Relaxed crystal structures

Ti4InAlN2 (Pmmn), relaxed in r2SCAN:
{"group": "Pmmn", "origin": 2, "cell": {"a": 3.023, "b": 13.851, "c": 5.23}, "sites": [["In", "2a", 0.25, 0.25, 0.9183], ["Al", "2b", 0.25, 0.75, 0.5842], ["Ti", "4e", 0.25, 0.0835, 0.5802], ["Ti", "4e", 0.25, 0.9186, 0.9135], ["N", "4e", 0.25, -0.0006, 0.2509]]}

Ti6Al4N3 (R-3m), relaxed in r2SCAN:
{"group": "R-3m", "cell": {"a": 2.971, "c": 68.288}, "sites": [["N", "3a", 0, 0, 0], ["N", "6c", 0, 0, 0.0999], ["Ti", "6c", 0, 0, 0.3162], ["Ti", "6c", 0, 0, 0.2506], ["Ti", "6c", 0, 0, 0.4502], ["Al", "6c", 0, 0, 0.3832], ["Al", "6c", 0, 0, 0.1835]]}

Ti6In2Al2N3 (R-3m), relaxed in r2SCAN:
{"group": "R-3m", "cell": {"a": 3.029, "c": 69.99}, "sites": [["N", "3a", 0, 0, 0], ["N", "6c", 0, 0, 0.0965], ["Ti", "6c", 0, 0, 0.317], ["Ti", "6c", 0, 0, 0.2534], ["Ti", "6c", 0, 0, 0.4458], ["Al", "6c", 0, 0, 0.3814], ["In", "6c", 0, 0, 0.1864]]}

Ti8Al2Sn3N4 (Pm), relaxed in r2SCAN:
{"group": "Pm", "cell": {"a": 5.26, "b": 3.049, "c": 30.23, "beta": 90.01}, "sites": [["Al", "1a", 0.3333, 0, 0.5], ["Sn", "1b", 0.8324, 0.5, 0.5], ["Ti", "1a", 0.6636, 0, 0.5755], ["Ti", "1b", 0.1694, 0.5, 0.575], ["Ti", "1a", 0.6631, 0, 0.4245], ["Ti", "1b", 0.1689, 0.5, 0.425], ["N", "1a", 0, 0, 0.6131], ["N", "1b", 0.4999, 0.5, 0.6135], ["N", "1a", -0.0006, 0, 0.3869], ["N", "1b", 0.4994, 0.5, 0.3865], ["Ti", "1a", 0.3305, 0, 0.6516], ["Ti", "1b", 0.8365, 0.5, 0.6512], ["Ti", "1a", 0.3297, 0, 0.3484], ["Ti", "1b", 0.8358, 0.5, 0.3488], ["Sn", "1a", 0.6675, 0, 0.7266], ["Al", "1b", 0.1666, 0.5, 0.7266], ["Sn", "1a", 0.6664, 0, 0.2734], ["Al", "1b", 0.1655, 0.5, 0.2734], ["Ti", "1a", 0.3312, 0, 0.8016], ["Ti", "1b", 0.8367, 0.5, 0.802], ["Ti", "1a", 0.3298, 0, 0.1983], ["Ti", "1b", 0.8353, 0.5, 0.1978], ["N", "1a", 0.0004, 0, 0.8397], ["N", "1b", 0.5007, 0.5, 0.8395], ["N", "1a", -0.0011, 0, 0.16], ["N", "1b", 0.4988, 0.5, 0.1606], ["Ti", "1a", 0.6647, 0, 0.878], ["Ti", "1b", 0.1696, 0.5, 0.8782], ["Ti", "1a", 0.6631, 0, 0.1222], ["Ti", "1b", 0.1674, 0.5, 0.1219], ["Al", "1a", 0.3319, 0, 0.9503], ["Sn", "1b", 0.837, 0.5, 0.952], ["Sn", "1a", 0.3319, 0, 0.0436], ["Sn", "1b", 0.8321, 0.5, 0.0477]]}

Ti18Al5Sn7N9 (Cm), relaxed in r2SCAN:
{"group": "Cm", "cell": {"a": 5.271, "b": 9.134, "c": 23.449, "beta": 94.29}, "sites": [["N", "2a", 0, 0, 0], ["N", "4b", 0, 0.3339, 0], ["Ti", "2a", 0.3468, 0, 0.0491], ["Ti", "4b", 0.3513, 0.3318, 0.0492], ["Ti", "2a", 0.6532, 0, 0.9509], ["Ti", "4b", 0.6486, 0.3318, 0.9508], ["Sn", "2a", 0.7154, 0, 0.1456], ["Al", "4b", 0.7155, 0.3335, 0.1457], ["Sn", "2a", 0.2845, 0, 0.8544], ["Al", "4b", 0.2846, 0.3333, 0.8544], ["Ti", "2a", 0.4111, 0, 0.2421], ["Ti", "4b", 0.4154, 0.3319, 0.2422], ["Ti", "2a", 0.5888, 0, 0.7578], ["Ti", "4b", 0.5845, 0.3319, 0.7577], ["N", "2a", 0.0964, 0, 0.2909], ["N", "4b", 0.0976, 0.3335, 0.2909], ["N", "2a", 0.9041, 0, 0.709], ["N", "4b", 0.9023, 0.3333, 0.709], ["Ti", "2a", 0.7781, 0, 0.3403], ["Ti", "4b", 0.7819, 0.3346, 0.3404], ["Ti", "2a", 0.221, 0, 0.6597], ["Ti", "4b", 0.2189, 0.334, 0.6596], ["Al", "2a", 0.4783, 0, 0.4348], ["Sn", "4b", 0.4794, 0.3333, 0.4372], ["Sn", "2a", 0.5189, 0, 0.5571], ["Sn", "4b", 0.5206, 0.3333, 0.5625]]}

Ti18Al5Ge7N9 (Cm), relaxed in r2SCAN:
{"group": "Cm", "cell": {"a": 5.178, "b": 8.969, "c": 22.349, "beta": 94.45}, "sites": [["N", "2a", 0, 0, 0], ["N", "4b", 0, 0.3328, 0], ["Ti", "2a", 0.3528, 0, 0.0527], ["Ti", "4b", 0.3499, 0.3342, 0.0525], ["Ti", "2a", 0.6473, 0, 0.9473], ["Ti", "4b", 0.6501, 0.3342, 0.9476], ["Ge", "2a", 0.7169, 0, 0.1505], ["Al", "4b", 0.7169, 0.3334, 0.1505], ["Ge", "2a", 0.2832, 0, 0.8496], ["Al", "4b", 0.2833, 0.3332, 0.8496], ["Ti", "2a", 0.4181, 0, 0.2483], ["Ti", "4b", 0.415, 0.3343, 0.2481], ["Ti", "2a", 0.5818, 0, 0.7517], ["Ti", "4b", 0.5851, 0.3344, 0.7519], ["N", "2a", 0.1011, 0, 0.3006], ["N", "4b", 0.0999, 0.3333, 0.3007], ["N", "2a", 0.8992, 0, 0.6994], ["N", "4b", 0.9002, 0.3333, 0.6994], ["Ti", "2a", 0.7859, 0, 0.354], ["Ti", "4b", 0.7841, 0.3328, 0.3536], ["Ti", "2a", 0.214, 0, 0.6462], ["Ti", "4b", 0.2162, 0.3327, 0.6466], ["Al", "2a", 0.482, 0, 0.4474], ["Ge", "4b", 0.4815, 0.3333, 0.4447], ["Ge", "2a", 0.5188, 0, 0.5564], ["Ge", "4b", 0.5186, 0.333, 0.5554]]}

Ti18Al5Sb6N9 (Cm), relaxed in r2SCAN:
{"group": "Cm", "cell": {"a": 5.229, "b": 9.076, "c": 24.192, "beta": 92.29}, "sites": [["N", "2a", 0, 0, 0], ["N", "4b", -0.0001, 0.3335, 0], ["Ti", "2a", 0.6771, 0, 0.0481], ["Ti", "4b", 0.6747, 0.3325, 0.0479], ["Ti", "2a", 0.323, 0, 0.952], ["Ti", "4b", 0.3252, 0.3326, 0.952], ["Sb", "2a", 0.359, 0, 0.1403], ["Al", "4b", 0.3588, 0.3333, 0.1404], ["Sb", "2a", 0.6406, 0, 0.8595], ["Al", "4b", 0.6413, 0.3337, 0.8596], ["Ti", "2a", 0.7107, 0, 0.233], ["Ti", "4b", 0.7087, 0.3326, 0.2329], ["Ti", "2a", 0.2889, 0, 0.7668], ["Ti", "4b", 0.291, 0.3326, 0.767], ["N", "2a", 0.0515, 0, 0.2813], ["N", "4b", 0.0518, 0.3335, 0.2813], ["N", "2a", 0.9446, 0, 0.7183], ["N", "4b", 0.9497, 0.3317, 0.7183], ["Ti", "2a", 0.3955, 0, 0.3287], ["Ti", "4b", 0.3933, 0.3339, 0.3286], ["Ti", "2a", 0.6078, 0, 0.6716], ["Ti", "4b", 0.6053, 0.3323, 0.6721], ["Al", "2a", 0.7448, 0, 0.419], ["Sb", "4b", 0.7446, 0.3346, 0.4265], ["Sb", "4b", 0.2553, 0.3341, 0.5762]]}

Ti8Al2Pb3N4 (Pm), relaxed in r2SCAN:
{"group": "Pm", "cell": {"a": 5.294, "b": 3.087, "c": 31.207, "beta": 90.02}, "sites": [["Al", "1a", 0.3333, 0, 0.5], ["Pb", "1b", 0.8305, 0.5, 0.5], ["Ti", "1a", 0.6611, 0, 0.5744], ["Ti", "1b", 0.1712, 0.5, 0.5734], ["Ti", "1a", 0.6607, 0, 0.4256], ["Ti", "1b", 0.1708, 0.5, 0.4266], ["N", "1a", -0.0001, 0, 0.6098], ["N", "1b", 0.4997, 0.5, 0.6106], ["N", "1a", -0.0007, 0, 0.3902], ["N", "1b", 0.4991, 0.5, 0.3895], ["Ti", "1a", 0.3285, 0, 0.647], ["Ti", "1b", 0.8385, 0.5, 0.646], ["Ti", "1a", 0.3276, 0, 0.353], ["Ti", "1b", 0.8377, 0.5, 0.354], ["Pb", "1a", 0.6695, 0, 0.7204], ["Al", "1b", 0.1665, 0.5, 0.7205], ["Pb", "1a", 0.6678, 0, 0.2797], ["Al", "1b", 0.1652, 0.5, 0.2798], ["Ti", "1a", 0.3292, 0, 0.7938], ["Ti", "1b", 0.839, 0.5, 0.7946], ["Ti", "1a", 0.327, 0, 0.2063], ["Ti", "1b", 0.8388, 0.5, 0.2052], ["N", "1a", 0.0016, 0, 0.8306], ["N", "1b", 0.4991, 0.5, 0.8306], ["N", "1a", -0.001, 0, 0.1687], ["N", "1b", 0.4982, 0.5, 0.1701], ["Ti", "1a", 0.6652, 0, 0.8657], ["Ti", "1b", 0.1683, 0.5, 0.8677], ["Ti", "1a", 0.6596, 0, 0.135], ["Ti", "1b", 0.1694, 0.5, 0.1329], ["Al", "1a", 0.3292, 0, 0.9383], ["Pb", "1b", 0.8239, 0.5, 0.9467], ["Pb", "1a", 0.3267, 0, 0.0417], ["Pb", "1b", 0.822, 0.5, 0.0582]]}

Ti18Al5Sn7N9 (Cm), relaxed in PBEsol:
{"group": "Cm", "cell": {"a": 5.241, "b": 9.081, "c": 23.289, "beta": 94.3}, "sites": [["N", "2a", 0, 0, 0], ["N", "4b", 0, 0.3339, 0], ["Ti", "2a", 0.3471, 0, 0.0489], ["Ti", "4b", 0.3508, 0.3321, 0.049], ["Ti", "2a", 0.6529, 0, 0.9511], ["Ti", "4b", 0.6491, 0.332, 0.9511], ["Sn", "2a", 0.7153, 0, 0.1457], ["Al", "4b", 0.7154, 0.3335, 0.1457], ["Sn", "2a", 0.2847, 0, 0.8543], ["Al", "4b", 0.2847, 0.3333, 0.8543], ["Ti", "2a", 0.4115, 0, 0.2425], ["Ti", "4b", 0.4151, 0.3321, 0.2425], ["Ti", "2a", 0.5883, 0, 0.7574], ["Ti", "4b", 0.5847, 0.3321, 0.7573], ["N", "2a", 0.0963, 0, 0.2909], ["N", "4b", 0.0974, 0.3335, 0.2909], ["N", "2a", 0.9041, 0, 0.709], ["N", "4b", 0.9025, 0.3333, 0.709], ["Ti", "2a", 0.7784, 0, 0.3402], ["Ti", "4b", 0.7815, 0.3343, 0.3402], ["Ti", "2a", 0.2213, 0, 0.6598], ["Ti", "4b", 0.2192, 0.334, 0.6598], ["Al", "2a", 0.4783, 0, 0.435], ["Sn", "4b", 0.4794, 0.3334, 0.4374], ["Sn", "2a", 0.5189, 0, 0.5569], ["Sn", "4b", 0.5206, 0.3334, 0.5624]]}

Ti18Al5Sn7N9 (P1), relaxed in r2SCAN:
{"group": "P1", "cell": {"a": 5.271, "b": 5.271, "c": 23.354, "alpha": 92.14, "beta": 92.16, "gamma": 119.97}, "sites": [["N", "1a", 0, 0, 0], ["N", "1a", 0.6683, 0.3351, 0], ["N", "1a", 0.3351, 0.6683, 0], ["Ti", "1a", 0.3476, 0.3475, 0.0492], ["Ti", "1a", 0.0203, 0.6838, 0.0492], ["Ti", "1a", 0.684, 0.0202, 0.0492], ["Ti", "1a", 0.6484, 0.6485, 0.9505], ["Ti", "1a", 0.9879, 0.3182, 0.9503], ["Ti", "1a", 0.3182, 0.9881, 0.9504], ["Sn", "1a", 0.7163, 0.7163, 0.1462], ["Al", "1a", 0.383, 0.0499, 0.1462], ["Al", "1a", 0.0497, 0.3829, 0.1462], ["Al", "1a", 0.2852, 0.2851, 0.8521], ["Sn", "1a", 0.6187, 0.9522, 0.8521], ["Sn", "1a", 0.9522, 0.6189, 0.8521], ["Ti", "1a", 0.4123, 0.4124, 0.2431], ["Ti", "1a", 0.0849, 0.7487, 0.2431], ["Ti", "1a", 0.7487, 0.085, 0.2432], ["Ti", "1a", 0.5828, 0.5829, 0.7538], ["Ti", "1a", 0.9221, 0.2525, 0.7537], ["Ti", "1a", 0.2525, 0.9223, 0.7538], ["N", "1a", 0.0974, 0.0982, 0.2923], ["N", "1a", 0.7648, 0.4319, 0.2922], ["N", "1a", 0.4329, 0.7656, 0.2922], ["N", "1a", 0.9022, 0.9027, 0.7044], ["N", "1a", 0.2353, 0.5693, 0.7044], ["N", "1a", 0.5702, 0.2358, 0.7044], ["Ti", "1a", 0.7804, 0.7792, 0.342], ["Ti", "1a", 0.4471, 0.1168, 0.3421], ["Ti", "1a", 0.118, 0.4501, 0.3421], ["Ti", "1a", 0.2205, 0.2178, 0.6547], ["Ti", "1a", 0.5497, 0.8845, 0.6548], ["Ti", "1a", 0.8873, 0.5554, 0.6548], ["Al", "1a", 0.4795, 0.4796, 0.4353], ["Sn", "1a", 0.1483, 0.8152, 0.4421], ["Sn", "1a", 0.8133, 0.1469, 0.4372], ["Sn", "1a", 0.5192, 0.5192, 0.5548], ["Sn", "1a", 0.854, 0.1875, 0.5596], ["Al", "1a", 0.188, 0.8549, 0.5615]]}

Ti18Al5Sn7N9 (Amm2), relaxed in r2SCAN:
{"group": "Amm2", "cell": {"a": 46.97, "b": 9.111, "c": 5.26}, "sites": [["Sn", "2a", 0, 0, 0.3333], ["Al", "4d", 0, 0.3334, 0.3333], ["Ti", "4c", 0.0481, 0, 0.6696], ["Ti", "8f", 0.0481, 0.3318, 0.6651], ["N", "4c", 0.0725, 0, 0.0009], ["N", "8f", 0.0725, 0.3334, -0.0006], ["Ti", "4c", 0.097, 0, 0.3363], ["Ti", "8f", 0.0971, 0.3349, 0.3317], ["Al", "4c", 0.1459, 0, 0.6667], ["Sn", "8f", 0.1459, 0.3333, 0.6664], ["Ti", "4c", 0.1948, 0, 0.3362], ["Ti", "8f", 0.1947, 0.3349, 0.3316], ["N", "4c", 0.2193, 0, 0.0009], ["N", "8f", 0.2193, 0.3334, -0.0007], ["Ti", "4c", 0.2437, 0, 0.6695], ["Ti", "8f", 0.2437, 0.3318, 0.665], ["Sn", "4c", 0.2919, 0, 0.3331], ["Al", "8f", 0.2919, 0.3334, 0.3331], ["Ti", "4c", 0.3399, 0, 0.6693], ["Ti", "8f", 0.34, 0.3319, 0.665], ["N", "4c", 0.3645, 0, 0.0009], ["N", "8f", 0.3645, 0.3333, -0.0008], ["Ti", "4c", 0.3891, 0, 0.3361], ["Ti", "8f", 0.3891, 0.3348, 0.3317], ["Al", "4c", 0.4372, 0, 0.6666], ["Sn", "8f", 0.4376, 0.3334, 0.6667], ["Sn", "2b", 0.5, 0, 0.6667], ["Sn", "4e", 0.5, 0.3333, 0.6665]]}
